Relaxed structures from a DFT study of these cases:
- trichloro(cyclopentadienyl)hafnium adsorbed on bare Mo(110)
- the reaction HfCpCl3 → Hf(C5H5)Cl2* + Cl* (HfCpCl3 = trichloro(cyclopentadienyl)hafnium) on bare Mo(110)
- the reaction HfCpCl3 → C5H4Cl3Hf* + H* (by C-H scission; HfCpCl3 = trichloro(cyclopentadienyl)hafnium) on bare Mo(110)

They can include metastable forms and reference structures, such as a clean host or a free molecule. Learned potentials proposed many of the starting structures, and made any amorphous part.

A slab (C5Cl3H5HfMo64), relaxed in r2SCAN+rVV10 with the first 32 atoms held:
78
Lattice="10.8912 0 0 -3.6304 10.2683 0 0 0 27.5" pbc="T T F"
Mo 0.908 1.284 6
Mo 3.63 1.284 6
Mo 6.353 1.284 6
Mo 9.076 1.284 6
Mo 0 3.851 6
Mo 2.723 3.851 6
Mo 5.446 3.851 6
Mo 8.168 3.851 6
Mo -0.908 6.418 6
Mo 1.815 6.418 6
Mo 4.538 6.418 6
Mo 7.261 6.418 6
Mo -1.815 8.985 6
Mo 0.908 8.985 6
Mo 3.63 8.985 6
Mo 6.353 8.985 6
Mo 0 0 8.223
Mo 2.723 0 8.223
Mo 5.446 0 8.223
Mo 8.168 0 8.223
Mo -0.908 2.567 8.223
Mo 1.815 2.567 8.223
Mo 4.538 2.567 8.223
Mo 7.261 2.567 8.223
Mo -1.815 5.134 8.223
Mo 0.908 5.134 8.223
Mo 3.63 5.134 8.223
Mo 6.353 5.134 8.223
Mo -2.723 7.701 8.223
Mo 0 7.701 8.223
Mo 2.723 7.701 8.223
Mo 5.446 7.701 8.223
Mo 3.622 1.29 10.448
Mo 6.344 1.288 10.442
Mo 9.069 1.262 10.444
Mo 5.446 3.846 10.441
Mo 8.171 3.85 10.449
Mo -0.005 3.852 10.426
Mo 7.27 6.412 10.449
Mo 0.901 1.28 10.457
Mo 2.719 3.862 10.463
Mo -0.907 6.413 10.465
Mo 1.83 6.436 10.454
Mo 4.535 6.423 10.47
Mo -1.82 8.99 10.452
Mo 0.908 8.986 10.453
Mo 3.626 9.003 10.453
Mo 6.359 8.98 10.463
Mo 4.51 10.262 12.546
Mo 9.92 2.535 12.579
Mo 4.559 2.554 12.587
Mo 7.192 2.607 12.581
Mo 3.712 5.105 12.597
Mo 6.37 5.14 12.577
Mo 2.672 7.698 12.61
Mo 5.469 7.698 12.574
Mo 8.161 7.689 12.59
Mo -0.087 7.75 12.588
Mo -3.588 10.257 12.639
Mo -0.9 10.266 12.579
Mo 1.805 10.256 12.587
Mo 1.829 2.604 12.654
Mo -1.748 5.093 12.694
Mo 0.887 5.156 12.654
Cl 2.422 6.026 14.531
Cl 9.965 1.195 14.779
Hf -0.039 3.651 14.963
Cl 2.162 2.551 15.2
H 8.32 5.544 15.444
C -1.781 5.086 16.028
H -0.178 6.629 15.981
C -0.523 5.667 16.328
H 8.217 3.136 16.624
C 9.045 3.829 16.676
C 0.188 4.766 17.157
C -0.631 3.628 17.374
H 1.186 4.911 17.544
H -0.367 2.755 17.953

A slab (C5Cl3H5HfMo64), relaxed in r2SCAN+rVV10 with the first 32 atoms held:
78
Lattice="10.8912 0 0 -3.6304 10.2683 0 0 0 27.5" pbc="T T F"
Mo 0.908 1.284 6
Mo 3.63 1.284 6
Mo 6.353 1.284 6
Mo 9.076 1.284 6
Mo 0 3.851 6
Mo 2.723 3.851 6
Mo 5.446 3.851 6
Mo 8.168 3.851 6
Mo -0.908 6.418 6
Mo 1.815 6.418 6
Mo 4.538 6.418 6
Mo 7.261 6.418 6
Mo -1.815 8.985 6
Mo 0.908 8.985 6
Mo 3.63 8.985 6
Mo 6.353 8.985 6
Mo 0 0 8.223
Mo 2.723 0 8.223
Mo 5.446 0 8.223
Mo 8.168 0 8.223
Mo -0.908 2.567 8.223
Mo 1.815 2.567 8.223
Mo 4.538 2.567 8.223
Mo 7.261 2.567 8.223
Mo -1.815 5.134 8.223
Mo 0.908 5.134 8.223
Mo 3.63 5.134 8.223
Mo 6.353 5.134 8.223
Mo -2.723 7.701 8.223
Mo 0 7.701 8.223
Mo 2.723 7.701 8.223
Mo 5.446 7.701 8.223
Mo 0.889 1.27 10.444
Mo 3.628 1.286 10.449
Mo 6.344 1.29 10.448
Mo 2.725 3.846 10.426
Mo -0.899 6.412 10.448
Mo -1.808 8.978 10.442
Mo 0.903 8.984 10.441
Mo 9.07 1.287 10.462
Mo -0.002 3.844 10.457
Mo 5.442 3.85 10.466
Mo 8.175 3.847 10.452
Mo 1.827 6.418 10.463
Mo 4.55 6.438 10.454
Mo 7.262 6.418 10.453
Mo 3.637 8.984 10.47
Mo 6.372 8.987 10.453
Mo 7.266 10.241 12.547
Mo 5.446 0.019 12.576
Mo 8.157 0.023 12.574
Mo 1.806 2.497 12.579
Mo 7.253 2.558 12.589
Mo 9.959 2.604 12.639
Mo -1.818 5.142 12.579
Mo 6.429 5.069 12.588
Mo -0.018 7.717 12.588
Mo 5.46 7.653 12.61
Mo 8.16 7.689 12.587
Mo 2.668 7.769 12.598
Mo -0.846 10.217 12.581
Mo 4.476 2.619 12.698
Mo 3.657 5.125 12.653
Mo 0.937 5.161 12.655
Cl 3.966 6.859 14.533
Cl 0.523 2.091 14.776
Hf 2.548 3.746 14.959
Cl 0.779 5.456 15.202
H 5.217 2.033 15.377
C 4.508 2.592 15.978
H 5.386 4.637 15.997
C 4.609 3.963 16.326
H 3.001 1.049 16.526
C 3.358 2.065 16.615
C 3.518 4.283 17.17
C 2.744 3.107 17.35
H 3.304 5.254 17.592
H 1.837 3.026 17.931

A slab (C5Cl3H5HfMo64), relaxed in r2SCAN+rVV10 with the first 32 atoms held:
78
Lattice="10.8912 0 0 -3.6304 10.2683 0 0 0 27.5" pbc="T T F"
Mo 0.908 1.284 6
Mo 3.63 1.284 6
Mo 6.353 1.284 6
Mo 9.076 1.284 6
Mo 0 3.851 6
Mo 2.723 3.851 6
Mo 5.446 3.851 6
Mo 8.168 3.851 6
Mo -0.908 6.418 6
Mo 1.815 6.418 6
Mo 4.538 6.418 6
Mo 7.261 6.418 6
Mo -1.815 8.985 6
Mo 0.908 8.985 6
Mo 3.63 8.985 6
Mo 6.353 8.985 6
Mo 0 0 8.223
Mo 2.723 0 8.223
Mo 5.446 0 8.223
Mo 8.168 0 8.223
Mo -0.908 2.567 8.223
Mo 1.815 2.567 8.223
Mo 4.538 2.567 8.223
Mo 7.261 2.567 8.223
Mo -1.815 5.134 8.223
Mo 0.908 5.134 8.223
Mo 3.63 5.134 8.223
Mo 6.353 5.134 8.223
Mo -2.723 7.701 8.223
Mo 0 7.701 8.223
Mo 2.723 7.701 8.223
Mo 5.446 7.701 8.223
Mo 5.445 3.849 10.45
Mo 8.161 3.827 10.439
Mo -0.913 6.396 10.442
Mo 0.932 8.995 10.44
Mo 3.641 8.991 10.445
Mo 6.361 8.985 10.441
Mo 0.909 1.282 10.456
Mo 3.635 1.278 10.46
Mo 6.347 1.28 10.458
Mo 9.08 1.293 10.462
Mo -0.005 3.852 10.462
Mo 2.712 3.852 10.462
Mo 1.811 6.411 10.459
Mo 4.542 6.411 10.452
Mo 7.269 6.418 10.457
Mo -1.823 8.984 10.454
Mo 2.72 0.008 12.579
Mo 8.171 0.027 12.563
Mo 1.815 2.545 12.587
Mo -0.905 2.586 12.583
Mo 4.549 2.564 12.579
Mo 7.245 2.555 12.6
Mo -1.791 5.125 12.609
Mo 3.689 5.121 12.617
Mo 6.391 5.099 12.559
Mo -0.068 7.662 12.569
Mo 5.483 7.684 12.609
Mo 2.736 7.785 12.58
Mo 8.075 7.768 12.637
Mo -3.623 10.263 12.595
Mo 0.969 5.1 12.696
Mo 1.807 10.22 12.667
Cl -1.53 6.856 14.573
Cl 3.845 6.833 14.671
Hf 1.319 7.525 14.99
H 5.318 0.451 15.333
Cl 1.063 5.066 15.273
H -0.748 9.713 15.883
C 1.479 9.844 15.94
C 0.194 9.326 16.247
C 2.438 9.068 16.63
H 3.508 9.201 16.577
C 0.365 8.23 17.135
C 1.754 8.072 17.37
H -0.424 7.622 17.552
H 2.211 7.314 17.99

A slab (C5Cl3H5HfMo64), relaxed in r2SCAN+rVV10 with the first 32 atoms held:
78
Lattice="10.8912 0 0 -3.6304 10.2683 0 0 0 27.5" pbc="T T F"
Mo 0.908 1.284 6
Mo 3.63 1.284 6
Mo 6.353 1.284 6
Mo 9.076 1.284 6
Mo 0 3.851 6
Mo 2.723 3.851 6
Mo 5.446 3.851 6
Mo 8.168 3.851 6
Mo -0.908 6.418 6
Mo 1.815 6.418 6
Mo 4.538 6.418 6
Mo 7.261 6.418 6
Mo -1.815 8.985 6
Mo 0.908 8.985 6
Mo 3.63 8.985 6
Mo 6.353 8.985 6
Mo 0 0 8.223
Mo 2.723 0 8.223
Mo 5.446 0 8.223
Mo 8.168 0 8.223
Mo -0.908 2.567 8.223
Mo 1.815 2.567 8.223
Mo 4.538 2.567 8.223
Mo 7.261 2.567 8.223
Mo -1.815 5.134 8.223
Mo 0.908 5.134 8.223
Mo 3.63 5.134 8.223
Mo 6.353 5.134 8.223
Mo -2.723 7.701 8.223
Mo 0 7.701 8.223
Mo 2.723 7.701 8.223
Mo 5.446 7.701 8.223
Mo 9.066 1.29 10.449
Mo 5.45 3.849 10.427
Mo -0.001 3.855 10.44
Mo 8.165 3.851 10.45
Mo -0.898 6.413 10.442
Mo 1.823 6.411 10.449
Mo 7.267 6.439 10.444
Mo 0.91 1.277 10.47
Mo 3.615 1.266 10.454
Mo 6.353 1.288 10.466
Mo 2.726 3.84 10.463
Mo 4.544 6.422 10.458
Mo -1.811 8.967 10.453
Mo 0.907 8.983 10.453
Mo 3.635 8.979 10.452
Mo 6.348 8.99 10.464
Mo -2.693 7.706 12.547
Mo 2.774 0.003 12.611
Mo 8.176 0.011 12.589
Mo 10.866 0.005 12.574
Mo 1.731 2.597 12.598
Mo 9.967 2.562 12.575
Mo -1.746 5.095 12.581
Mo 0.888 5.146 12.587
Mo 6.417 5.167 12.579
Mo 0.009 7.715 12.587
Mo 2.715 7.703 12.578
Mo 5.403 7.713 12.64
Mo 1.903 10.22 12.587
Mo 4.556 2.544 12.653
Mo 7.193 2.61 12.7
Mo 3.616 5.096 12.656
Cl 3.019 1.677 14.532
Cl 6.374 6.51 14.779
Hf 5.488 4.049 14.959
Cl 3.288 5.145 15.205
H 7.975 2.076 15.368
H 5.569 1.076 16.006
C 7.22 2.569 15.971
C 5.958 2.03 16.329
H 8.194 4.498 16.505
C 7.35 3.829 16.603
C 5.308 2.962 17.174
C 6.17 4.077 17.344
H 4.322 2.852 17.601
H 5.955 4.963 17.923

A slab (C5Cl3H5HfMo64), relaxed in r2SCAN+rVV10 with the first 32 atoms held:
78
Lattice="10.8912 0 0 -3.6304 10.2683 0 0 0 27.5" pbc="T T F"
Mo 0.908 1.284 6
Mo 3.63 1.284 6
Mo 6.353 1.284 6
Mo 9.076 1.284 6
Mo 0 3.851 6
Mo 2.723 3.851 6
Mo 5.446 3.851 6
Mo 8.168 3.851 6
Mo -0.908 6.418 6
Mo 1.815 6.418 6
Mo 4.538 6.418 6
Mo 7.261 6.418 6
Mo -1.815 8.985 6
Mo 0.908 8.985 6
Mo 3.63 8.985 6
Mo 6.353 8.985 6
Mo 0 0 8.223
Mo 2.723 0 8.223
Mo 5.446 0 8.223
Mo 8.168 0 8.223
Mo -0.908 2.567 8.223
Mo 1.815 2.567 8.223
Mo 4.538 2.567 8.223
Mo 7.261 2.567 8.223
Mo -1.815 5.134 8.223
Mo 0.908 5.134 8.223
Mo 3.63 5.134 8.223
Mo 6.353 5.134 8.223
Mo -2.723 7.701 8.223
Mo 0 7.701 8.223
Mo 2.723 7.701 8.223
Mo 5.446 7.701 8.223
Mo 9.084 1.307 10.441
Mo -0.917 6.411 10.444
Mo 1.791 6.406 10.441
Mo 7.252 6.417 10.44
Mo 3.636 9.006 10.442
Mo 0.908 1.284 10.451
Mo 3.641 1.282 10.461
Mo 6.357 1.28 10.463
Mo 8.164 3.841 10.464
Mo 0.007 3.854 10.458
Mo 2.718 3.856 10.461
Mo 5.445 3.851 10.456
Mo 4.547 6.418 10.454
Mo -1.819 8.991 10.451
Mo 0.913 8.992 10.458
Mo 6.345 8.983 10.457
Mo 2.665 0.012 12.616
Mo 8.145 0.009 12.609
Mo 10.853 0.033 12.559
Mo 7.257 2.547 12.584
Mo -0.892 2.58 12.603
Mo 1.804 2.568 12.577
Mo 4.539 2.588 12.588
Mo 3.635 5.125 12.578
Mo 6.346 5.137 12.594
Mo 9.072 5.108 12.562
Mo -0.013 7.619 12.576
Mo 5.538 7.634 12.638
Mo 2.792 7.742 12.568
Mo 8.131 7.718 12.609
Mo 5.384 0.031 12.7
Mo 0.916 5.184 12.672
Cl 4.257 8.543 14.574
Cl -1.13 8.565 14.669
Hf 1.396 7.861 14.982
Cl 5.291 0.051 15.276
H 1.027 4.65 15.283
H 3.461 5.656 15.846
C 1.233 5.526 15.893
C 2.518 6.038 16.212
H -0.798 6.156 16.534
C 0.272 6.29 16.593
C 2.344 7.119 17.116
C 0.953 7.273 17.351
H 3.131 7.719 17.547
H 0.494 8.021 17.981

A slab (C5Cl3H5HfMo64), relaxed in r2SCAN+rVV10 with the first 32 atoms held:
78
Lattice="10.8912 0 0 -3.6304 10.2683 0 0 0 27.5" pbc="T T F"
Mo 0.908 1.284 6
Mo 3.63 1.284 6
Mo 6.353 1.284 6
Mo 9.076 1.284 6
Mo 0 3.851 6
Mo 2.723 3.851 6
Mo 5.446 3.851 6
Mo 8.168 3.851 6
Mo -0.908 6.418 6
Mo 1.815 6.418 6
Mo 4.538 6.418 6
Mo 7.261 6.418 6
Mo -1.815 8.985 6
Mo 0.908 8.985 6
Mo 3.63 8.985 6
Mo 6.353 8.985 6
Mo 0 0 8.223
Mo 2.723 0 8.223
Mo 5.446 0 8.223
Mo 8.168 0 8.223
Mo -0.908 2.567 8.223
Mo 1.815 2.567 8.223
Mo 4.538 2.567 8.223
Mo 7.261 2.567 8.223
Mo -1.815 5.134 8.223
Mo 0.908 5.134 8.223
Mo 3.63 5.134 8.223
Mo 6.353 5.134 8.223
Mo -2.723 7.701 8.223
Mo 0 7.701 8.223
Mo 2.723 7.701 8.223
Mo 5.446 7.701 8.223
Mo 8.161 3.827 10.44
Mo -0.913 6.396 10.442
Mo 0.932 8.995 10.44
Mo 3.64 8.991 10.444
Mo 6.361 8.986 10.44
Mo 0.908 1.283 10.456
Mo 3.635 1.278 10.461
Mo 6.346 1.28 10.458
Mo 9.08 1.293 10.464
Mo 5.446 3.85 10.45
Mo -0.004 3.853 10.462
Mo 2.712 3.852 10.462
Mo 1.81 6.41 10.458
Mo 4.542 6.411 10.451
Mo 7.269 6.419 10.457
Mo -1.824 8.983 10.454
Mo 2.719 0.009 12.578
Mo 8.173 0.026 12.563
Mo 1.814 2.545 12.588
Mo -0.904 2.586 12.583
Mo 4.549 2.565 12.579
Mo 7.245 2.554 12.602
Mo -1.791 5.126 12.608
Mo 3.689 5.121 12.616
Mo 6.391 5.1 12.558
Mo -0.069 7.661 12.569
Mo 5.483 7.684 12.608
Mo 2.737 7.784 12.577
Mo 8.075 7.769 12.638
Mo -3.623 10.265 12.594
Mo 0.969 5.101 12.699
Mo 1.807 10.219 12.668
Cl -1.535 6.856 14.573
Cl 3.851 6.837 14.67
Hf 1.325 7.536 14.986
H 5.306 0.476 15.32
Cl 1.061 5.077 15.275
H -0.752 9.719 15.874
C 1.475 9.863 15.923
C 0.193 9.339 16.236
C 2.441 9.095 16.612
H 3.511 9.235 16.555
C 0.375 8.249 17.128
C 1.766 8.1 17.36
H -0.409 7.639 17.552
H 2.229 7.346 17.98

A slab (C5Cl3H5HfMo64), relaxed in r2SCAN+rVV10 with the first 32 atoms held:
78
Lattice="10.8912 0 0 -3.6304 10.2683 0 0 0 27.5" pbc="T T F"
Mo 0.908 1.284 6
Mo 3.63 1.284 6
Mo 6.353 1.284 6
Mo 9.076 1.284 6
Mo 0 3.851 6
Mo 2.723 3.851 6
Mo 5.446 3.851 6
Mo 8.168 3.851 6
Mo -0.908 6.418 6
Mo 1.815 6.418 6
Mo 4.538 6.418 6
Mo 7.261 6.418 6
Mo -1.815 8.985 6
Mo 0.908 8.985 6
Mo 3.63 8.985 6
Mo 6.353 8.985 6
Mo 0 0 8.223
Mo 2.723 0 8.223
Mo 5.446 0 8.223
Mo 8.168 0 8.223
Mo -0.908 2.567 8.223
Mo 1.815 2.567 8.223
Mo 4.538 2.567 8.223
Mo 7.261 2.567 8.223
Mo -1.815 5.134 8.223
Mo 0.908 5.134 8.223
Mo 3.63 5.134 8.223
Mo 6.353 5.134 8.223
Mo -2.723 7.701 8.223
Mo 0 7.701 8.223
Mo 2.723 7.701 8.223
Mo 5.446 7.701 8.223
Mo 8.161 3.82 10.447
Mo 5.447 3.851 10.446
Mo 1.794 6.419 10.447
Mo 4.545 6.421 10.436
Mo -1.83 8.98 10.45
Mo 3.637 9 10.441
Mo 6.362 8.982 10.438
Mo 0.921 1.273 10.459
Mo 3.635 1.276 10.471
Mo 6.354 1.284 10.453
Mo 9.089 1.285 10.456
Mo -0.003 3.852 10.459
Mo 2.707 3.866 10.463
Mo -0.916 6.394 10.453
Mo 7.259 6.425 10.456
Mo 0.909 9 10.46
Mo 8.194 0.036 12.536
Mo 3.62 5.141 12.54
Mo 0.045 0 12.588
Mo 7.272 2.546 12.589
Mo -0.883 2.605 12.596
Mo 1.823 2.568 12.583
Mo 4.551 2.612 12.581
Mo -1.778 5.077 12.591
Mo 6.326 5.137 12.585
Mo -0.071 7.615 12.562
Mo 5.464 7.651 12.644
Mo 2.773 7.784 12.566
Mo 8.064 7.763 12.621
Mo 2.77 0.08 12.716
Mo 0.986 5.147 12.748
Mo 1.81 10.214 12.718
H 6.011 3.468 13.713
Cl -1.628 6.722 14.511
C 0.211 10.057 14.66
H 5.944 0.693 14.751
Cl 3.946 7.643 14.908
Hf 1.375 7.82 14.952
C 5.179 0.019 15.169
Cl 1.239 5.358 15.348
H -1.451 8.998 15.697
C -0.426 9.333 15.725
C 1.705 9.702 16.461
C 0.456 9.14 16.816
H 2.59 9.761 17.076
H 0.212 8.667 17.757

A slab (C5Cl3H5HfMo64), relaxed in r2SCAN+rVV10 with the first 32 atoms held:
78
Lattice="10.8912 0 0 -3.6304 10.2683 0 0 0 27.5" pbc="T T F"
Mo 0.908 1.284 6
Mo 3.63 1.284 6
Mo 6.353 1.284 6
Mo 9.076 1.284 6
Mo 0 3.851 6
Mo 2.723 3.851 6
Mo 5.446 3.851 6
Mo 8.168 3.851 6
Mo -0.908 6.418 6
Mo 1.815 6.418 6
Mo 4.538 6.418 6
Mo 7.261 6.418 6
Mo -1.815 8.985 6
Mo 0.908 8.985 6
Mo 3.63 8.985 6
Mo 6.353 8.985 6
Mo 0 0 8.223
Mo 2.723 0 8.223
Mo 5.446 0 8.223
Mo 8.168 0 8.223
Mo -0.908 2.567 8.223
Mo 1.815 2.567 8.223
Mo 4.538 2.567 8.223
Mo 7.261 2.567 8.223
Mo -1.815 5.134 8.223
Mo 0.908 5.134 8.223
Mo 3.63 5.134 8.223
Mo 6.353 5.134 8.223
Mo -2.723 7.701 8.223
Mo 0 7.701 8.223
Mo 2.723 7.701 8.223
Mo 5.446 7.701 8.223
Mo 6.344 1.29 10.448
Mo 2.727 3.85 10.427
Mo 8.167 3.855 10.441
Mo -0.9 6.411 10.449
Mo 4.545 6.439 10.444
Mo 7.27 6.413 10.441
Mo 0.893 1.266 10.454
Mo 3.63 1.288 10.466
Mo 9.079 1.277 10.47
Mo 0.003 3.84 10.463
Mo 5.442 3.851 10.45
Mo 1.821 6.421 10.457
Mo -1.816 8.983 10.452
Mo 0.913 8.98 10.452
Mo 3.625 8.99 10.463
Mo 6.357 8.967 10.453
Mo 5.474 7.706 12.547
Mo 0.05 0.004 12.611
Mo 5.452 0.011 12.588
Mo 8.143 0.004 12.574
Mo 7.244 2.562 12.575
Mo 9.9 2.597 12.598
Mo 6.423 5.095 12.581
Mo 9.056 5.147 12.587
Mo 3.694 5.167 12.578
Mo -2.714 7.714 12.586
Mo -0.007 7.703 12.579
Mo 2.679 7.713 12.638
Mo -0.822 10.219 12.587
Mo 1.833 2.545 12.653
Mo 4.471 2.608 12.7
Mo 0.891 5.097 12.655
Cl 0.297 1.678 14.534
Cl 3.653 6.516 14.776
Hf 2.766 4.053 14.958
Cl 0.564 5.145 15.206
H 5.238 2.059 15.348
H 2.83 1.088 16.022
C 4.495 2.564 15.958
C 3.232 2.04 16.335
H 5.494 4.486 16.466
C 4.646 3.826 16.58
C 2.602 2.983 17.182
C 3.477 4.09 17.334
H 1.621 2.885 17.624
H 3.279 4.982 17.91
